Relaxed surfaces of Lu2Ni2GaGe3 (Immm)

Miller indices refer to the conventional cell with roughly a = 4.1 Å, b = 15.6 Å, c = 8.3 Å. A slab's termination, or an adsorbate's site, needn't be the most stable one. Unless it was free, the lattice is the bulk crystal's, which may come from another functional.

A (100) slab with Ga12Ge12Lu8 beyond the crystal's formula (Ga18Ge30Lu20Ni12), relaxed in r2SCAN:
80
Lattice="8.5327 0 0 0 15.2836 0 0 0 23.466" pbc="T T F"
Ga 2.219 2.471 7.132
Ga 6.314 2.471 7.132
Ga 2.219 12.813 7.132
Ga 6.314 12.813 7.132
Ge 2.982 4.974 7.352
Ge 5.55 4.974 7.352
Ge 2.982 10.31 7.352
Ge 5.55 10.31 7.352
Ge 4.266 1.194 7.576
Ga 0 1.267 7.587
Lu 0 4.506 7.631
Lu 0 10.777 7.631
Ga 0 14.016 7.587
Ge 4.266 14.089 7.576
Lu 1.984 7.642 7.975
Lu 6.549 7.642 7.975
Lu 4.266 3.265 9.618
Ni 2.098 5.274 9.633
Ni 6.435 5.274 9.633
Ni 2.098 10.009 9.633
Ni 6.435 10.009 9.633
Lu 4.266 12.018 9.618
Lu 2.364 0 9.749
Lu 6.169 0 9.749
Ge 1.337 2.889 9.654
Ge 7.195 2.889 9.654
Ge 0 6.403 9.729
Ga 4.266 6.389 9.676
Ge 0 8.881 9.729
Ga 4.266 8.894 9.676
Ge 1.337 12.395 9.654
Ge 7.195 12.395 9.654
Ga 0 1.239 11.733
Ge 4.266 1.237 11.733
Ni 2.178 2.291 11.733
Ni 6.355 2.291 11.733
Lu 0 4.424 11.733
Ge 2.937 4.711 11.733
Ge 5.596 4.711 11.733
Lu 1.947 7.642 11.733
Lu 6.585 7.642 11.733
Ge 2.937 10.572 11.733
Ge 5.596 10.572 11.733
Lu 0 10.86 11.733
Ni 2.178 12.992 11.733
Ni 6.355 12.992 11.733
Ga 0 14.045 11.733
Ge 4.266 14.046 11.733
Lu 2.364 0 13.717
Lu 6.169 0 13.717
Ge 0 6.403 13.737
Ge 0 8.881 13.737
Ge 1.337 2.889 13.812
Ge 7.195 2.889 13.812
Lu 4.266 3.265 13.848
Ni 2.098 5.274 13.833
Ni 6.435 5.274 13.833
Ga 4.266 6.389 13.79
Ga 4.266 8.894 13.79
Ni 2.098 10.009 13.833
Ni 6.435 10.009 13.833
Lu 4.266 12.018 13.848
Ge 1.337 12.395 13.812
Ge 7.195 12.395 13.812
Lu 1.984 7.642 15.491
Lu 6.549 7.642 15.491
Lu 0 4.506 15.835
Lu 0 10.777 15.835
Ge 4.266 1.194 15.89
Ga 0 1.267 15.879
Ga 0 14.016 15.879
Ge 4.266 14.089 15.89
Ge 2.982 4.974 16.114
Ge 5.55 4.974 16.114
Ge 2.982 10.31 16.114
Ge 5.55 10.31 16.114
Ga 2.219 2.471 16.334
Ga 6.314 2.471 16.334
Ga 2.219 12.813 16.334
Ga 6.314 12.813 16.334

A (100) slab with Ga9Ge9Lu6 beyond the crystal's formula (Ga16Ge30Lu20Ni14), relaxed in r2SCAN:
80
Lattice="8.5327 0 0 0 15.2836 0 0 0 23.466" pbc="T T F"
Ga 2.228 12.828 7.125
Ga 6.323 12.819 7.111
Ga 0.269 1.35 7.299
Ga 6.349 2.365 7.261
Ge 2.988 10.264 7.325
Ge 5.567 10.273 7.326
Ge 2.952 4.789 7.352
Ge 5.58 4.895 7.373
Ge 4.151 1.261 7.499
Lu 0.027 4.37 7.639
Lu 0.013 10.819 7.613
Ge 4.288 14.134 7.556
Ga 8.521 14.088 7.623
Ni 2.236 2.541 7.74
Lu 2.075 7.557 7.979
Lu 6.501 7.581 7.98
Lu 4.266 3.225 9.646
Ga 4.277 6.308 9.647
Ga 4.274 8.852 9.637
Ni 2.108 9.969 9.606
Ni 6.44 9.969 9.612
Lu 4.268 12.002 9.567
Ge 1.365 12.377 9.615
Ge 7.175 12.361 9.613
Lu 2.41 0.017 9.684
Lu 6.14 0.003 9.726
Ge 7.201 2.861 9.708
Ni 2.103 5.248 9.66
Ni 6.442 5.239 9.671
Ge 0.006 6.36 9.719
Ge 0.014 8.847 9.662
Ge 1.282 2.841 9.754
Ga 0.008 14.05 11.55
Lu 1.912 7.642 11.746
Lu 6.621 7.641 11.72
Ge 2.942 10.564 11.697
Ge 5.604 10.569 11.702
Lu 0.012 10.844 11.675
Ni 2.179 12.996 11.685
Ni 6.359 13.002 11.668
Ge 4.268 14.048 11.708
Ge 4.265 1.235 11.758
Ni 2.174 2.281 11.798
Ni 6.354 2.287 11.781
Lu 8.521 4.439 11.792
Ge 2.929 4.715 11.764
Ge 5.591 4.72 11.77
Ga 8.524 1.233 11.916
Ge 8.527 8.924 13.747
Ge 7.251 12.442 13.712
Lu 2.393 15.28 13.74
Ga 4.259 6.432 13.829
Ge 8.519 6.437 13.804
Ga 4.256 8.975 13.82
Ni 2.091 10.045 13.795
Ni 6.43 10.036 13.806
Lu 4.267 12.058 13.82
Ge 1.332 12.423 13.758
Lu 6.122 15.266 13.782
Ge 1.357 2.922 13.853
Ge 7.168 2.907 13.851
Lu 4.265 3.282 13.899
Ni 2.092 5.315 13.854
Ni 6.425 5.314 13.86
Lu 2.032 7.702 15.486
Lu 6.458 7.727 15.487
Ni 6.296 12.743 15.726
Ga 0.012 1.195 15.843
Lu 8.506 10.914 15.827
Ge 4.245 1.149 15.91
Lu 8.519 4.464 15.853
Ge 4.382 14.023 15.967
Ge 2.966 5.011 16.14
Ge 5.545 5.02 16.141
Ge 2.953 10.389 16.093
Ge 5.581 10.495 16.114
Ga 2.183 12.919 16.205
Ga 8.263 13.934 16.167
Ga 6.305 2.456 16.341
Ga 2.21 2.464 16.355

A (100) slab with Ga6Ge6Lu4 beyond the crystal's formula (Ga14Ge30Lu20Ni16), relaxed in r2SCAN:
80
Lattice="8.5327 0 0 0 15.2836 0 0 0 23.466" pbc="T T F"
Ga 6.322 2.393 7.207
Ga 2.211 12.891 7.207
Ge 2.932 4.796 7.339
Ge 5.554 4.968 7.342
Ge 2.979 10.315 7.342
Ge 5.601 10.487 7.339
Ge 4.145 1.206 7.507
Ga 0.217 1.287 7.498
Ga 8.316 13.996 7.498
Ge 4.388 14.078 7.507
Lu 0.006 4.364 7.62
Lu 8.527 10.919 7.62
Ni 2.238 2.518 7.696
Ni 6.294 12.766 7.696
Lu 2.076 7.606 7.981
Lu 6.457 7.678 7.981
Lu 4.27 3.241 9.605
Ni 2.097 5.296 9.64
Ni 6.431 5.271 9.633
Ga 4.272 6.354 9.614
Ga 4.26 8.929 9.614
Ni 2.101 10.013 9.633
Ni 6.436 9.987 9.64
Lu 4.262 12.043 9.605
Lu 2.412 0.017 9.661
Ge 1.302 2.889 9.707
Ge 7.193 2.855 9.66
Ge 8.52 6.395 9.676
Ge 0.012 8.888 9.676
Ge 1.34 12.429 9.66
Ge 7.231 12.395 9.707
Lu 6.121 15.267 9.661
Ge 4.268 1.23 11.733
Ga 8.527 1.252 11.733
Ni 2.182 2.28 11.733
Ni 6.349 2.294 11.733
Lu 8.503 4.455 11.733
Ge 2.92 4.717 11.733
Ge 5.586 4.723 11.733
Lu 1.895 7.647 11.733
Lu 6.638 7.636 11.733
Ge 2.946 10.561 11.733
Ge 5.613 10.566 11.733
Lu 0.03 10.829 11.733
Ni 2.184 12.989 11.733
Ni 6.351 13.004 11.733
Ga 0.006 14.032 11.733
Ge 4.265 14.053 11.733
Lu 2.412 0.017 13.805
Ge 1.302 2.889 13.759
Ge 7.193 2.855 13.806
Ni 2.097 5.296 13.826
Ni 6.431 5.271 13.833
Ge 8.52 6.395 13.79
Ge 0.012 8.888 13.79
Ni 2.101 10.013 13.833
Ni 6.436 9.987 13.826
Ge 1.34 12.429 13.806
Ge 7.231 12.395 13.759
Lu 6.121 15.267 13.805
Lu 4.27 3.241 13.861
Ga 4.272 6.354 13.852
Ga 4.26 8.929 13.852
Lu 4.262 12.043 13.861
Lu 2.076 7.606 15.485
Lu 6.457 7.678 15.485
Ni 2.238 2.518 15.77
Lu 0.006 4.364 15.846
Lu 8.527 10.919 15.846
Ni 6.294 12.766 15.77
Ge 4.145 1.206 15.959
Ga 0.217 1.287 15.968
Ga 8.316 13.996 15.968
Ge 4.388 14.078 15.959
Ge 2.932 4.796 16.127
Ge 5.554 4.968 16.124
Ge 2.979 10.315 16.124
Ge 5.601 10.487 16.127
Ga 6.322 2.393 16.259
Ga 2.211 12.891 16.259

A (100) slab with Ga2Ge10Lu4 beyond the crystal's formula (Ga10Ge34Lu20Ni16), relaxed in r2SCAN:
80
Lattice="8.5327 0 0 0 15.2836 0 0 0 23.466" pbc="T T F"
Ge 6.325 2.325 7.301
Ge 2.918 4.833 7.343
Ge 5.614 10.451 7.343
Ge 2.208 12.959 7.301
Ga 0.291 1.245 7.387
Ge 5.526 4.932 7.384
Ge 3.007 10.352 7.384
Ga 8.242 14.039 7.387
Ge 4.077 1.2 7.469
Ge 4.456 14.084 7.469
Lu 0.004 4.376 7.614
Lu 8.528 10.908 7.614
Ni 2.215 2.552 7.67
Ni 6.317 12.732 7.67
Lu 2.069 7.619 7.981
Lu 6.464 7.665 7.981
Lu 4.246 3.243 9.598
Ni 6.419 5.294 9.649
Ga 4.259 6.369 9.619
Ga 4.274 8.915 9.619
Ni 2.114 9.989 9.649
Lu 4.287 12.04 9.598
Lu 6.133 0.002 9.701
Ge 1.292 2.873 9.697
Ge 7.16 2.919 9.673
Ni 2.083 5.295 9.654
Ge 8.517 6.396 9.671
Ge 0.016 8.888 9.671
Ni 6.45 9.989 9.654
Ge 1.372 12.365 9.673
Ge 7.24 12.411 9.697
Lu 2.4 15.282 9.701
Ge 4.25 1.237 11.733
Ga 8.514 1.237 11.733
Ni 2.158 2.278 11.733
Ni 6.34 2.289 11.733
Lu 8.497 4.46 11.733
Ge 2.907 4.693 11.733
Ge 5.561 4.741 11.733
Lu 1.909 7.631 11.733
Lu 6.624 7.653 11.733
Ge 2.972 10.543 11.733
Ge 5.626 10.59 11.733
Lu 0.035 10.823 11.733
Ni 2.192 12.995 11.733
Ni 6.375 13.006 11.733
Ga 0.018 14.047 11.733
Ge 4.283 14.047 11.733
Lu 6.133 0.002 13.765
Ge 1.292 2.873 13.769
Ge 7.16 2.919 13.793
Ni 2.083 5.295 13.812
Ni 6.419 5.294 13.817
Ga 4.259 6.369 13.847
Ge 8.517 6.396 13.796
Ge 0.016 8.888 13.796
Ga 4.274 8.915 13.847
Ni 2.114 9.989 13.817
Ni 6.45 9.989 13.812
Ge 1.372 12.365 13.793
Ge 7.24 12.411 13.769
Lu 2.4 15.282 13.765
Lu 4.246 3.243 13.868
Lu 4.287 12.04 13.868
Lu 2.069 7.619 15.485
Lu 6.464 7.665 15.485
Ni 2.215 2.552 15.796
Ni 6.317 12.732 15.796
Lu 0.004 4.376 15.852
Lu 8.528 10.908 15.852
Ge 4.077 1.2 15.997
Ge 4.456 14.084 15.997
Ga 0.291 1.245 16.079
Ge 2.918 4.833 16.123
Ge 5.526 4.932 16.082
Ge 3.007 10.352 16.082
Ge 5.614 10.451 16.123
Ga 8.242 14.039 16.079
Ge 6.325 2.325 16.165
Ge 2.208 12.959 16.165

A (100) slab with Ga4Ge20Lu8 beyond the crystal's formula (Ga10Ge38Lu20Ni12), relaxed in r2SCAN:
80
Lattice="8.5327 0 0 0 15.2836 0 0 0 23.466" pbc="T T F"
Ge 2.147 2.421 7.082
Ge 6.386 2.421 7.082
Ge 2.147 12.863 7.082
Ge 6.386 12.863 7.082
Ge 3.006 5.002 7.418
Ge 5.527 5.002 7.418
Ge 3.006 10.282 7.418
Ge 5.527 10.282 7.418
Ge 4.266 1.19 7.63
Ge 4.266 14.093 7.63
Lu 0 4.586 7.652
Lu 0 10.698 7.652
Ga 0 1.231 7.965
Lu 1.957 7.642 7.98
Lu 6.576 7.642 7.98
Ga 0 14.052 7.965
Ge 1.379 2.958 9.62
Ge 7.154 2.958 9.62
Lu 4.266 3.262 9.605
Lu 4.266 12.021 9.605
Ge 1.379 12.326 9.62
Ge 7.154 12.326 9.62
Ni 2.097 5.323 9.656
Ni 6.436 5.323 9.656
Ga 4.266 6.394 9.682
Ga 4.266 8.89 9.682
Ni 2.097 9.961 9.656
Ni 6.436 9.961 9.656
Lu 2.338 0 9.804
Lu 6.195 0 9.804
Ge 0 6.418 9.783
Ge 0 8.865 9.783
Ge 4.266 1.232 11.733
Ga 0 1.256 11.733
Ni 2.175 2.312 11.733
Ni 6.358 2.312 11.733
Lu 0 4.415 11.733
Ge 2.953 4.732 11.733
Ge 5.579 4.732 11.733
Lu 1.997 7.642 11.733
Lu 6.536 7.642 11.733
Ge 2.953 10.552 11.733
Ge 5.579 10.552 11.733
Lu 0 10.869 11.733
Ni 2.175 12.972 11.733
Ni 6.358 12.972 11.733
Ga 0 14.028 11.733
Ge 4.266 14.052 11.733
Lu 2.338 0 13.663
Lu 6.195 0 13.663
Ge 0 6.418 13.683
Ge 0 8.865 13.683
Ge 1.379 2.958 13.846
Ge 7.154 2.958 13.846
Ni 2.097 5.323 13.81
Ni 6.436 5.323 13.81
Ga 4.266 6.394 13.784
Ga 4.266 8.89 13.784
Ni 2.097 9.961 13.81
Ni 6.436 9.961 13.81
Ge 1.379 12.326 13.846
Ge 7.154 12.326 13.846
Lu 4.266 3.262 13.861
Lu 4.266 12.021 13.861
Ga 0 1.231 15.501
Lu 1.957 7.642 15.486
Lu 6.576 7.642 15.486
Ga 0 14.052 15.501
Ge 4.266 1.19 15.836
Lu 0 4.586 15.814
Lu 0 10.698 15.814
Ge 4.266 14.093 15.836
Ge 3.006 5.002 16.048
Ge 5.527 5.002 16.048
Ge 3.006 10.282 16.048
Ge 5.527 10.282 16.048
Ge 2.147 2.421 16.384
Ge 6.386 2.421 16.384
Ge 2.147 12.863 16.384
Ge 6.386 12.863 16.384
